Relaxed structures from a DFT study of C at the Σ13 (431)[-111] symmetric tilt grain boundary in fcc Cu

They can include metastable forms and reference structures, such as a clean host or a free molecule. Learned potentials proposed many of the starting structures, and made any amorphous part.

A periodic cell (1 C and 204 Cu atoms), relaxed in r2SCAN with the first 30 atoms held:
205
Lattice="8.2576 5.2632 0 -2.0644 10.5264 0 0 0 24.3957" pbc="T T T"
Cu -0.011 1.46 0
Cu 4.099 2.841 0
Cu 1.796 4.2 0
Cu 4.048 5.269 0
Cu 2.053 6.723 0
Cu -0.03 8.105 0
Cu 6.164 8.105 0
Cu 3.86 9.463 0
Cu -0.081 10.531 0
Cu 6.112 10.532 0
Cu 4.118 11.986 0
Cu 5.925 14.727 0
Cu 0.014 5.767 1.167
Cu 6.208 5.767 1.167
Cu 2.079 11.029 1.167
Cu 2.089 2.034 1.319
Cu 4.154 7.297 1.319
Cu 6.218 12.56 1.319
Cu -0.046 3.351 1.593
Cu 2.018 8.614 1.593
Cu 4.084 13.877 1.593
Cu -0.046 3.351 22.803
Cu 2.018 8.614 22.803
Cu 4.084 13.877 22.803
Cu 2.089 2.034 23.076
Cu 4.154 7.297 23.076
Cu 6.218 12.56 23.076
Cu 0.014 5.767 23.229
Cu 6.208 5.767 23.229
Cu 2.079 11.029 23.229
Cu 4.119 4.68 2.206
Cu -0.01 9.947 2.204
Cu 6.186 9.945 2.209
Cu 0.046 0.885 2.387
Cu 2.112 6.144 2.384
Cu 4.176 11.409 2.387
Cu 0.007 7.583 2.749
Cu 6.202 7.584 2.756
Cu 2.074 12.847 2.753
Cu 2.024 3.733 3.075
Cu 4.089 9 3.08
Cu 6.151 14.264 3.073
Cu 0.009 5.122 3.509
Cu 6.197 5.122 3.51
Cu 2.072 10.387 3.505
Cu 4.141 6.571 3.799
Cu 0.011 11.838 3.797
Cu 6.204 11.836 3.8
Cu -0.007 2.701 4.137
Cu 2.056 7.959 4.128
Cu 4.123 13.226 4.135
Cu 4.103 4.099 4.562
Cu -0.027 9.366 4.551
Cu 6.17 9.367 4.565
Cu -0.004 0.27 4.858
Cu 2.068 5.526 4.855
Cu 4.131 10.799 4.864
Cu 0 6.948 5.199
Cu 6.195 6.947 5.209
Cu 2.069 12.215 5.202
Cu 2.046 3.095 5.574
Cu 4.11 8.357 5.57
Cu 6.168 13.62 5.565
Cu -0.013 4.499 5.931
Cu 6.167 4.49 5.931
Cu 2.048 9.752 5.912
Cu -0.018 11.196 6.245
Cu 4.122 5.926 6.257
Cu 6.186 11.202 6.26
Cu 0.002 2.076 6.626
Cu 2.068 7.316 6.603
Cu 4.134 12.597 6.644
Cu 4.102 3.479 7.001
Cu -0.039 8.744 6.959
Cu 6.17 8.751 6.981
Cu 2.038 4.899 7.334
Cu 4.101 10.169 7.336
Cu 6.143 15.425 7.32
Cu 0.01 6.345 7.613
Cu 6.194 6.337 7.621
Cu 2.055 11.592 7.583
Cu 4.124 7.712 8.049
Cu 2.063 2.462 8.073
Cu 6.175 12.994 8.078
Cu 2.021 9.071 8.327
Cu -0.036 3.862 8.378
Cu 4.089 14.381 8.388
Cu -0.086 10.563 8.647
Cu 4.09 5.296 8.684
Cu 6.159 10.585 8.672
Cu 0.011 1.464 9.134
Cu 2.106 6.71 9.151
Cu 4.158 11.949 9.221
Cu -0.008 8.137 9.438
Cu 4.096 2.834 9.522
Cu 6.169 8.131 9.454
Cu 1.99 4.284 9.787
Cu 4.06 9.495 9.767
Cu 1.953 10.9 9.848
Cu 6.117 14.834 9.794
Cu -0.018 5.757 9.931
Cu 6.157 5.754 9.949
Cu 2.037 1.86 10.666
Cu 4.172 7.144 10.675
Cu 6.308 12.427 10.684
Cu -0.051 3.212 10.902
Cu 2.019 8.459 10.913
C 3.039 12.101 10.943
Cu 4.119 13.786 10.924
Cu 4.049 4.765 11.046
Cu -0.065 9.97 11.026
Cu 6.144 9.994 11.016
Cu 2.156 10.637 12.124
Cu 2.022 3.86 12.207
Cu 0.023 5.321 12.159
Cu 6.229 5.331 12.18
Cu 4.13 9.101 12.201
Cu 6.189 14.393 12.222
Cu 0.028 7.741 12.298
Cu 6.216 7.745 12.273
Cu 4.444 11.642 12.337
Cu 0.234 1.109 12.381
Cu 2.288 6.372 12.384
Cu 2.055 13.079 12.377
Cu 4.107 4.859 13.391
Cu 0.014 10.111 13.359
Cu 6.178 10.102 13.368
Cu 2.053 8.624 13.526
Cu -0.031 3.328 13.551
Cu 4.139 13.889 13.599
Cu 4.186 7.258 13.832
Cu 6.261 12.516 13.842
Cu 2.107 1.993 13.852
Cu 0.035 5.888 14.388
Cu 6.219 5.897 14.404
Cu 2.081 11.146 14.393
Cu 2.031 4.425 14.609
Cu 4.098 9.7 14.599
Cu 6.182 14.969 14.612
Cu 4.129 2.998 14.979
Cu 0.011 8.259 14.966
Cu 6.192 8.26 14.973
Cu 0.045 1.576 15.289
Cu 2.118 6.838 15.257
Cu 4.177 12.097 15.281
Cu 4.134 5.444 15.735
Cu 0.004 10.702 15.722
Cu 6.199 10.703 15.719
Cu -0.004 3.995 16.014
Cu 6.193 3.996 16.029
Cu 2.066 9.254 16.01
Cu 2.072 2.593 16.364
Cu 4.14 7.859 16.353
Cu 6.206 13.122 16.355
Cu 0.025 6.445 16.756
Cu 6.219 6.446 16.772
Cu 2.092 11.707 16.762
Cu 2.068 5.014 17.069
Cu 4.134 10.277 17.07
Cu 6.199 15.541 17.079
Cu 4.128 3.591 17.427
Cu 0.003 8.856 17.418
Cu 6.194 8.857 17.42
Cu 0.017 2.179 17.781
Cu 2.083 7.438 17.767
Cu 4.149 12.702 17.78
Cu 4.143 6.032 18.146
Cu 0.015 11.294 18.143
Cu 6.209 11.296 18.139
Cu 0.01 4.592 18.464
Cu 6.202 4.59 18.472
Cu 2.075 9.853 18.464
Cu 2.063 3.182 18.843
Cu 4.128 8.443 18.836
Cu 6.194 13.707 18.839
Cu 0.021 7.027 19.184
Cu 6.213 7.027 19.192
Cu 2.087 12.288 19.188
Cu 0.023 0.346 19.54
Cu 2.087 5.609 19.535
Cu 4.153 10.87 19.537
Cu 4.125 4.173 19.839
Cu -0.003 9.435 19.834
Cu 6.192 9.436 19.834
Cu 0.007 2.764 20.268
Cu 2.071 8.026 20.263
Cu 4.136 13.289 20.267
Cu 2.091 1.368 20.596
Cu 4.154 6.631 20.596
Cu 6.219 11.895 20.594
Cu 0.026 5.179 20.88
Cu 6.219 5.178 20.883
Cu 2.091 10.439 20.881
Cu 2.035 3.783 21.339
Cu 4.101 9.044 21.335
Cu 6.164 14.308 21.337
Cu 0.014 7.62 21.648
Cu 6.207 7.62 21.651
Cu 2.079 12.883 21.65
Cu 0.053 0.919 22.004
Cu 2.117 6.184 22.002
Cu 4.182 11.445 22.004
Cu 4.139 4.725 22.182
Cu 0.01 9.987 22.18
Cu 6.204 9.987 22.18

A periodic cell (1 C and 204 Cu atoms), relaxed in r2SCAN with the first 30 atoms held:
205
Lattice="8.2576 5.2632 0 -2.0644 10.5264 0 0 0 24.3957" pbc="T T T"
Cu -0.011 1.46 0
Cu 4.099 2.841 0
Cu 1.796 4.2 0
Cu 4.048 5.269 0
Cu 2.053 6.723 0
Cu -0.03 8.105 0
Cu 6.164 8.105 0
Cu 3.86 9.463 0
Cu -0.081 10.531 0
Cu 6.112 10.532 0
Cu 4.118 11.986 0
Cu 5.925 14.727 0
Cu 0.014 5.767 1.167
Cu 6.208 5.767 1.167
Cu 2.079 11.029 1.167
Cu 2.089 2.034 1.319
Cu 4.154 7.297 1.319
Cu 6.218 12.56 1.319
Cu -0.046 3.351 1.593
Cu 2.018 8.614 1.593
Cu 4.084 13.877 1.593
Cu -0.046 3.351 22.803
Cu 2.018 8.614 22.803
Cu 4.084 13.877 22.803
Cu 2.089 2.034 23.076
Cu 4.154 7.297 23.076
Cu 6.218 12.56 23.076
Cu 0.014 5.767 23.229
Cu 6.208 5.767 23.229
Cu 2.079 11.029 23.229
Cu 4.132 4.705 2.21
Cu 0.002 9.964 2.21
Cu 6.197 9.967 2.211
Cu 0.052 0.9 2.386
Cu 2.116 6.166 2.389
Cu 4.18 11.427 2.389
Cu 6.207 7.603 2.748
Cu 2.078 12.865 2.749
Cu 0.013 7.6 2.752
Cu 2.032 3.76 3.063
Cu 4.098 9.023 3.069
Cu 6.16 14.284 3.065
Cu 0.02 5.149 3.511
Cu 6.212 5.152 3.51
Cu 2.084 10.415 3.512
Cu 2.086 1.338 3.794
Cu 4.151 6.604 3.797
Cu 6.214 11.864 3.799
Cu 0.003 2.73 4.127
Cu 2.068 7.996 4.132
Cu 4.132 13.258 4.129
Cu 4.12 4.139 4.556
Cu -0.009 9.398 4.557
Cu 6.186 9.4 4.561
Cu 0.015 0.306 4.851
Cu 2.082 5.572 4.855
Cu 4.144 10.835 4.861
Cu 0.015 6.983 5.207
Cu 6.207 6.989 5.206
Cu 2.08 12.253 5.206
Cu 2.06 3.139 5.553
Cu 4.125 8.403 5.565
Cu 6.189 13.661 5.557
Cu 0.005 4.541 5.928
Cu 6.196 4.544 5.924
Cu 2.067 9.808 5.931
Cu 0.005 11.243 6.244
Cu 4.139 5.986 6.253
Cu 6.201 11.243 6.257
Cu 0.012 2.125 6.608
Cu 2.08 7.391 6.618
Cu 4.144 12.654 6.617
Cu 4.127 3.546 6.968
Cu -0.003 8.793 6.971
Cu 6.19 8.803 6.981
Cu 2.065 4.96 7.317
Cu 4.125 10.219 7.332
Cu 6.184 15.477 7.314
Cu 0.021 6.38 7.626
Cu 6.21 6.387 7.624
Cu 2.082 11.654 7.621
Cu 2.07 2.537 8.027
Cu 4.135 7.797 8.049
Cu 6.201 13.053 8.041
Cu -0.008 3.923 8.382
Cu 2.053 9.185 8.389
Cu 4.123 14.452 8.384
Cu 4.128 5.38 8.677
Cu -0.012 10.628 8.651
Cu 6.191 10.636 8.681
Cu 0.03 1.503 9.092
Cu 2.107 6.766 9.103
Cu 4.18 12.033 9.115
Cu 4.137 2.936 9.407
Cu -0.004 8.179 9.429
Cu 6.18 8.185 9.435
Cu 2.032 4.372 9.787
Cu 4.088 9.617 9.809
Cu 6.148 14.876 9.793
Cu 0.018 5.818 9.987
Cu 6.209 5.816 9.986
Cu 2.099 11.079 9.964
Cu 2.102 1.945 10.483
Cu 4.185 7.159 10.589
Cu 6.253 12.437 10.584
Cu -0.038 3.253 10.849
Cu 2.054 8.461 10.871
Cu 4.095 13.746 10.883
Cu 4.13 4.744 11.032
Cu 0.005 9.994 11
Cu 6.184 10.024 11.029
Cu 0.319 1.083 12.178
Cu 2.05 3.81 12.198
Cu 0.069 5.256 12.206
Cu 6.311 5.253 12.205
Cu 2.342 6.295 12.163
Cu 0.033 7.675 12.186
Cu 6.249 7.667 12.187
Cu 4.162 9.032 12.196
Cu 2.208 10.476 12.206
C 0.444 11.555 12.199
Cu 4.424 11.578 12.164
Cu 2.04 12.913 12.182
Cu 6.198 14.299 12.194
Cu 4.119 4.736 13.365
Cu -0.004 9.99 13.392
Cu 6.17 10.016 13.368
Cu -0.049 3.241 13.541
Cu 2.044 8.444 13.516
Cu 4.085 13.73 13.502
Cu 4.171 7.149 13.791
Cu 6.241 12.429 13.795
Cu 2.09 1.944 13.906
Cu -0.002 5.811 14.421
Cu 6.191 5.812 14.418
Cu 2.081 11.076 14.442
Cu 2.017 4.368 14.609
Cu 4.071 9.609 14.584
Cu 6.133 14.87 14.594
Cu 4.129 2.931 14.99
Cu -0.018 8.173 14.961
Cu 6.167 8.179 14.959
Cu 0.018 1.497 15.302
Cu 2.094 6.761 15.291
Cu 4.17 12.027 15.278
Cu 4.111 5.375 15.718
Cu -0.027 10.623 15.743
Cu 6.175 10.629 15.716
Cu -0.021 3.915 16.014
Cu 2.038 9.179 16.005
Cu 4.112 14.445 16.01
Cu 4.122 7.791 16.343
Cu 6.191 13.048 16.349
Cu 2.06 2.531 16.366
Cu 0.009 6.376 16.772
Cu 6.2 6.381 16.773
Cu 2.072 11.649 16.778
Cu 2.053 4.955 17.079
Cu 4.112 10.212 17.064
Cu 6.173 15.471 17.079
Cu 4.118 3.542 17.428
Cu -0.014 8.789 17.424
Cu 6.178 8.797 17.417
Cu 0.004 2.119 17.785
Cu 2.071 7.388 17.778
Cu 4.136 12.649 17.777
Cu 4.13 5.981 18.142
Cu -0.002 11.239 18.15
Cu 6.191 11.238 18.139
Cu -0.006 4.535 18.468
Cu 6.188 4.538 18.471
Cu 2.059 9.803 18.465
Cu 2.052 3.135 18.842
Cu 4.117 8.398 18.832
Cu 6.181 13.656 18.838
Cu 0.009 6.979 19.188
Cu 6.201 6.984 19.189
Cu 2.073 12.249 19.191
Cu 0.009 0.303 19.543
Cu 2.075 5.57 19.54
Cu 4.138 10.832 19.534
Cu 4.114 4.137 19.84
Cu -0.013 9.395 19.839
Cu 6.178 9.397 19.836
Cu -0.002 2.727 20.27
Cu 2.064 7.991 20.265
Cu 4.128 13.254 20.267
Cu 2.082 1.333 20.601
Cu 4.147 6.598 20.598
Cu 6.21 11.859 20.598
Cu 0.016 5.147 20.885
Cu 6.208 5.148 20.886
Cu 2.08 10.411 20.885
Cu 2.03 3.759 21.331
Cu 4.094 9.02 21.327
Cu 6.157 14.282 21.329
Cu 0.01 7.596 21.644
Cu 6.204 7.599 21.645
Cu 2.075 12.863 21.645
Cu 0.05 0.896 22.01
Cu 2.115 6.163 22.008
Cu 4.179 11.424 22.008
Cu 4.13 4.7 22.187
Cu -0.001 9.959 22.187
Cu 6.193 9.961 22.187

A periodic cell (1 C and 203 Cu atoms), relaxed in r2SCAN with the first 30 atoms held:
204
Lattice="8.2576 5.2632 0 -2.0644 10.5264 0 0 0 24.3957" pbc="T T T"
Cu -0.011 1.46 0
Cu 4.099 2.841 0
Cu 1.796 4.2 0
Cu 4.048 5.269 0
Cu 2.053 6.723 0
Cu -0.03 8.105 0
Cu 6.164 8.105 0
Cu 3.86 9.463 0
Cu -0.081 10.531 0
Cu 6.112 10.532 0
Cu 4.118 11.986 0
Cu 5.925 14.727 0
Cu 0.014 5.767 1.167
Cu 6.208 5.767 1.167
Cu 2.079 11.029 1.167
Cu 2.089 2.034 1.319
Cu 4.154 7.297 1.319
Cu 6.218 12.56 1.319
Cu -0.046 3.351 1.593
Cu 2.018 8.614 1.593
Cu 4.084 13.877 1.593
Cu -0.046 3.351 22.803
Cu 2.018 8.614 22.803
Cu 4.084 13.877 22.803
Cu 2.089 2.034 23.076
Cu 4.154 7.297 23.076
Cu 6.218 12.56 23.076
Cu 0.014 5.767 23.229
Cu 6.208 5.767 23.229
Cu 2.079 11.029 23.229
Cu 4.134 4.712 2.222
Cu -0.001 9.966 2.216
Cu 6.192 9.963 2.218
Cu 0.048 0.902 2.396
Cu 2.115 6.167 2.4
Cu 4.177 11.434 2.4
Cu 0.01 7.6 2.755
Cu 6.202 7.596 2.773
Cu 2.075 12.87 2.758
Cu 2.03 3.759 3.082
Cu 4.091 9.024 3.077
Cu 6.155 14.284 3.077
Cu 0.015 5.146 3.521
Cu 6.208 5.157 3.532
Cu 2.078 10.42 3.517
Cu 2.08 1.341 3.808
Cu 4.147 6.607 3.824
Cu 6.208 11.864 3.807
Cu 2.06 7.998 4.141
Cu -0.006 2.727 4.152
Cu 4.123 13.268 4.152
Cu 4.115 4.148 4.582
Cu -0.018 9.399 4.569
Cu 6.174 9.394 4.579
Cu 0.008 0.308 4.872
Cu 2.075 5.574 4.88
Cu 4.136 10.844 4.872
Cu 0.004 6.984 5.215
Cu 2.07 12.262 5.223
Cu 6.2 6.98 5.265
Cu 2.048 3.139 5.582
Cu 4.112 8.41 5.579
Cu 6.175 13.661 5.575
Cu -0.012 4.533 5.95
Cu 2.053 9.815 5.937
Cu 6.187 4.558 5.977
Cu 4.138 5.995 6.299
Cu -0.005 11.249 6.265
Cu 6.186 11.239 6.269
Cu 2.065 7.398 6.631
Cu -0.007 2.112 6.661
Cu 4.129 12.668 6.653
Cu 4.113 3.557 7.006
Cu -0.022 8.803 6.989
Cu 6.169 8.782 7.018
Cu 2.05 4.962 7.346
Cu 4.106 10.234 7.342
Cu 6.175 15.48 7.339
Cu 0.003 6.387 7.63
Cu 2.068 11.662 7.639
Cu 6.212 6.364 7.784
Cu 2.039 2.534 8.067
Cu 4.119 7.807 8.066
Cu 6.181 13.041 8.066
Cu -0.038 3.914 8.407
Cu 2.031 9.204 8.392
Cu 6.165 3.957 8.462
Cu 4.134 5.401 8.728
Cu 6.161 10.626 8.689
Cu -0.025 10.653 8.68
Cu 2.083 6.781 9.122
Cu 0.004 1.484 9.203
Cu 4.16 12.048 9.168
Cu 4.091 2.936 9.438
Cu -0.023 8.196 9.448
Cu 6.162 8.13 9.516
Cu 2.013 4.39 9.803
Cu 4.054 9.631 9.802
Cu 6.158 14.855 9.759
Cu -0.028 5.832 9.974
Cu 2.043 11.105 9.998
Cu 2.084 1.956 10.602
Cu 6.368 5.819 10.605
Cu 4.13 7.202 10.58
Cu 6.225 12.48 10.675
Cu -0.05 3.306 10.878
Cu 1.996 8.515 10.868
Cu 4.064 13.777 10.905
Cu 4.098 4.783 11.04
Cu -0.08 10.073 11.03
Cu 6.127 10.054 11.029
Cu 0.242 1.178 12.187
Cu 2.02 3.862 12.198
C 5.798 4.75 12.196
Cu -0.005 5.357 12.203
Cu 2.287 6.365 12.174
Cu -0.047 7.793 12.19
Cu 6.185 7.77 12.194
Cu 4.081 9.074 12.197
Cu 2.076 10.513 12.205
Cu 4.33 11.58 12.176
Cu 2.007 12.917 12.19
Cu 6.049 14.534 12.199
Cu 4.096 4.775 13.354
Cu 6.121 10.048 13.37
Cu -0.085 10.062 13.371
Cu -0.053 3.298 13.515
Cu 1.991 8.499 13.522
Cu 4.061 13.769 13.486
Cu 6.221 12.472 13.709
Cu 2.082 1.948 13.782
Cu 6.373 5.819 13.779
Cu 4.122 7.191 13.805
Cu -0.037 5.824 14.431
Cu 2.033 11.097 14.409
Cu 2.009 4.383 14.592
Cu 4.045 9.623 14.593
Cu 6.154 14.844 14.64
Cu 6.156 8.123 14.878
Cu -0.027 8.187 14.949
Cu 4.088 2.929 14.954
Cu 0.003 1.475 15.187
Cu 4.154 12.042 15.224
Cu 2.078 6.773 15.274
Cu 4.129 5.395 15.664
Cu -0.031 10.645 15.719
Cu 6.151 10.619 15.709
Cu 6.159 3.951 15.932
Cu -0.042 3.905 15.988
Cu 2.024 9.195 16.004
Cu 2.036 2.527 16.325
Cu 4.115 7.801 16.326
Cu 6.176 13.034 16.331
Cu 6.21 6.357 16.607
Cu -0.001 6.379 16.768
Cu 2.062 11.657 16.76
Cu 2.046 4.955 17.05
Cu 4.099 10.227 17.053
Cu 6.17 15.473 17.057
Cu 4.11 3.553 17.388
Cu -0.028 8.797 17.41
Cu 6.163 8.777 17.379
Cu -0.01 2.104 17.731
Cu 4.125 12.663 17.742
Cu 2.063 7.391 17.765
Cu 4.138 5.991 18.093
Cu -0.009 11.243 18.133
Cu 6.181 11.234 18.128
Cu -0.016 4.526 18.446
Cu 6.186 4.553 18.417
Cu 2.048 9.809 18.46
Cu 2.045 3.133 18.812
Cu 4.107 8.406 18.817
Cu 6.172 13.656 18.822
Cu 6.199 6.976 19.127
Cu 0.001 6.978 19.18
Cu 2.068 12.258 19.173
Cu 0.006 0.303 19.524
Cu 2.074 5.569 19.515
Cu 4.132 10.84 19.523
Cu 4.116 4.146 19.813
Cu -0.021 9.396 19.829
Cu 6.172 9.39 19.818
Cu -0.007 2.722 20.242
Cu 4.124 13.264 20.245
Cu 2.057 7.993 20.257
Cu 2.078 1.336 20.588
Cu 4.145 6.603 20.57
Cu 6.207 11.858 20.59
Cu 0.013 5.141 20.875
Cu 6.208 5.154 20.863
Cu 2.076 10.416 20.879
Cu 2.03 3.755 21.312
Cu 4.09 9.023 21.318
Cu 6.154 14.282 21.32
Cu 0.008 7.596 21.64
Cu 6.202 7.593 21.619
Cu 2.074 12.867 21.635
Cu 0.048 0.902 22
Cu 2.114 6.162 21.998
Cu 4.177 11.431 21.998
Cu 4.132 4.708 22.174
Cu -0.002 9.963 22.182
Cu 6.191 9.959 22.179

A periodic cell (1 C and 204 Cu atoms), relaxed in r2SCAN with the first 30 atoms held:
205
Lattice="8.2576 5.2632 0 -2.0644 10.5264 0 0 0 24.3957" pbc="T T T"
Cu -0.011 1.46 0
Cu 4.099 2.841 0
Cu 1.796 4.2 0
Cu 4.048 5.269 0
Cu 2.053 6.723 0
Cu -0.03 8.105 0
Cu 6.164 8.105 0
Cu 3.86 9.463 0
Cu -0.081 10.531 0
Cu 6.112 10.532 0
Cu 4.118 11.986 0
Cu 5.925 14.727 0
Cu 0.014 5.767 1.167
Cu 6.208 5.767 1.167
Cu 2.079 11.029 1.167
Cu 2.089 2.034 1.319
Cu 4.154 7.297 1.319
Cu 6.218 12.56 1.319
Cu -0.046 3.351 1.593
Cu 2.018 8.614 1.593
Cu 4.084 13.877 1.593
Cu -0.046 3.351 22.803
Cu 2.018 8.614 22.803
Cu 4.084 13.877 22.803
Cu 2.089 2.034 23.076
Cu 4.154 7.297 23.076
Cu 6.218 12.56 23.076
Cu 0.014 5.767 23.229
Cu 6.208 5.767 23.229
Cu 2.079 11.029 23.229
Cu 4.12 4.675 2.204
Cu -0.01 9.944 2.204
Cu 6.186 9.942 2.206
Cu 0.048 0.882 2.388
Cu 2.113 6.139 2.38
Cu 4.178 11.407 2.384
Cu 0.008 7.581 2.747
Cu 6.205 7.58 2.755
Cu 2.076 12.842 2.751
Cu 2.024 3.729 3.078
Cu 4.089 8.997 3.073
Cu 6.152 14.262 3.075
Cu 0.008 5.117 3.508
Cu 6.2 5.117 3.511
Cu 2.072 10.384 3.502
Cu 4.144 6.566 3.792
Cu 0.014 11.832 3.801
Cu 6.207 11.834 3.795
Cu -0.004 2.692 4.139
Cu 2.058 7.955 4.119
Cu 4.126 13.219 4.137
Cu 4.107 4.089 4.554
Cu -0.026 9.359 4.552
Cu 6.173 9.359 4.559
Cu 0.001 0.263 4.865
Cu 2.068 5.522 4.852
Cu 4.134 10.794 4.855
Cu 0.003 6.944 5.196
Cu 6.199 6.939 5.209
Cu 2.074 12.208 5.202
Cu 2.048 3.087 5.575
Cu 4.112 8.346 5.553
Cu 6.171 13.612 5.572
Cu -0.013 4.49 5.929
Cu 6.177 4.476 5.933
Cu 2.047 9.751 5.906
Cu 4.125 5.91 6.244
Cu 6.189 11.193 6.248
Cu -0.01 11.19 6.252
Cu 0.007 2.064 6.635
Cu 2.069 7.318 6.595
Cu 4.137 12.579 6.654
Cu 4.106 3.474 6.981
Cu -0.041 8.743 6.966
Cu 6.171 8.731 6.979
Cu 2.041 4.899 7.331
Cu 4.104 10.151 7.307
Cu 6.156 15.416 7.335
Cu 0.015 6.342 7.604
Cu 6.205 6.311 7.614
Cu 2.067 11.591 7.598
Cu 4.128 7.681 8.019
Cu 2.058 2.454 8.073
Cu 6.176 12.973 8.085
Cu 2.007 9.079 8.323
Cu -0.029 3.845 8.38
Cu 4.089 14.335 8.402
Cu 6.185 10.562 8.637
Cu 4.091 5.297 8.676
Cu -0.057 10.572 8.665
Cu 0.025 1.447 9.168
Cu 2.11 6.716 9.151
Cu 4.19 11.923 9.286
Cu -0.021 8.137 9.444
Cu 4.098 2.857 9.452
Cu 6.173 8.102 9.457
Cu 4.056 9.416 9.689
Cu 1.989 4.286 9.78
Cu 6.109 14.809 9.79
Cu 6.153 5.724 9.93
Cu -0.031 5.761 9.922
Cu 1.988 10.961 9.887
Cu 2.11 1.886 10.697
Cu 4.173 7.115 10.737
Cu 6.297 12.453 10.734
Cu -0.06 3.236 10.893
Cu 1.976 8.433 10.925
Cu 4.083 13.772 10.946
Cu 4.051 4.71 11.028
Cu -0.096 9.992 11.027
Cu 6.107 10.027 10.996
C 3.685 10.847 10.971
Cu 2.011 3.878 12.201
Cu -0.013 5.336 12.151
Cu 6.179 5.372 12.168
Cu 4.08 9.186 12.176
Cu 2.023 10.656 12.155
Cu 6.146 14.428 12.233
Cu 0.206 1.131 12.336
Cu -0.001 7.763 12.319
Cu 6.198 7.789 12.266
Cu 2.244 6.38 12.42
Cu 2.047 13.085 12.368
Cu 4.323 11.72 12.573
Cu 4.082 4.879 13.374
Cu -0.036 10.115 13.373
Cu 6.181 10.12 13.375
Cu -0.036 3.339 13.542
Cu 2.032 8.629 13.552
Cu 4.103 13.946 13.599
Cu 2.094 1.993 13.825
Cu 4.182 7.295 13.777
Cu 6.256 12.555 13.862
Cu 0.03 5.911 14.382
Cu 6.206 5.914 14.403
Cu 2.071 11.159 14.406
Cu 2.017 4.437 14.605
Cu 4.093 9.704 14.608
Cu 6.162 14.986 14.637
Cu 4.116 3.01 14.974
Cu 0.004 8.276 14.986
Cu 6.183 8.276 14.967
Cu 0.037 1.593 15.284
Cu 2.118 6.848 15.263
Cu 4.172 12.121 15.268
Cu 4.127 5.454 15.719
Cu -0.002 10.717 15.73
Cu 6.192 10.723 15.72
Cu -0.013 4.009 16.012
Cu 6.181 4.013 16.042
Cu 2.061 9.266 16.025
Cu 4.135 7.864 16.347
Cu 2.066 2.604 16.355
Cu 6.199 13.138 16.371
Cu 0.021 6.455 16.758
Cu 6.213 6.462 16.767
Cu 2.089 11.72 16.769
Cu 2.061 5.023 17.07
Cu 4.131 10.289 17.07
Cu 6.194 15.556 17.087
Cu 4.12 3.602 17.422
Cu -0.002 8.867 17.429
Cu 6.188 8.869 17.418
Cu 0.014 2.191 17.78
Cu 2.079 7.446 17.771
Cu 4.144 12.711 17.781
Cu 4.139 6.038 18.139
Cu 0.013 11.306 18.145
Cu 6.204 11.304 18.141
Cu 0.005 4.602 18.464
Cu 6.198 4.603 18.475
Cu 2.072 9.862 18.47
Cu 2.058 3.19 18.841
Cu 4.126 8.451 18.834
Cu 6.188 13.717 18.848
Cu 0.017 7.034 19.186
Cu 6.211 7.035 19.189
Cu 2.082 12.298 19.191
Cu 0.021 0.354 19.544
Cu 2.084 5.615 19.537
Cu 4.149 10.876 19.537
Cu 4.122 4.179 19.836
Cu -0.005 9.443 19.838
Cu 6.188 9.441 19.834
Cu 0.004 2.771 20.268
Cu 2.068 8.032 20.264
Cu 4.132 13.297 20.268
Cu 2.089 1.375 20.598
Cu 4.152 6.636 20.591
Cu 6.216 11.9 20.594
Cu 0.025 5.184 20.88
Cu 6.218 5.184 20.883
Cu 2.09 10.447 20.883
Cu 2.035 3.788 21.341
Cu 4.099 9.047 21.338
Cu 6.162 14.312 21.343
Cu 0.012 7.623 21.649
Cu 6.205 7.623 21.651
Cu 2.077 12.888 21.654
Cu 0.052 0.923 22.005
Cu 2.117 6.187 22.003
Cu 4.181 11.45 22.002
Cu 4.14 4.73 22.179
Cu 0.01 9.991 22.181
Cu 6.204 9.99 22.18
